Relaxed structures from a DFT study of these cases:
- solid Pt(acac)2; molecular crystal, 1 formula unit per primitive cell
- gaseous Pt(acac)2; 1 formula unit per primitive cell

They can include metastable forms, forms that only their symmetry keeps from distorting, and reference structures, such as a clean host or a free molecule. Many lattices were held, and may come from another functional.

The crystal (PtC10H14O4), relaxed in rev-vdW-DF2 with the lattice free:
{"group": "P-1", "cell": {"a": 5.819, "b": 6.851, "c": 7.971, "alpha": 80.73, "beta": 70.15, "gamma": 65.1}, "sites": [["C", "2i", 0.1868, 0.1781, 0.2078], ["C", "2i", 0.2239, 0.1988, 0.3808], ["C", "2i", 0.2782, 0.2856, 0.8821], ["C", "2i", 0.2836, 0.2888, 0.056], ["C", "2i", 0.41, 0.4075, 0.7361], ["H", "2i", 0.1068, 0.1311, 0.4938], ["H", "2i", 0.1682, 0.3691, 0.4047], ["H", "2i", 0.3536, 0.418, 0.6158], ["H", "2i", 0.3545, 0.5707, 0.7788], ["H", "2i", 0.372, 0.6784, 0.2957], ["H", "2i", 0.3779, 0.3882, 0.075], ["H", "2i", 0.4361, 0.1124, 0.3722], ["O", "2i", 0.0669, 0.0529, 0.2151], ["O", "2i", 0.1737, 0.1814, 0.8305], ["Pt", "1a", 0, 0, 0]]}
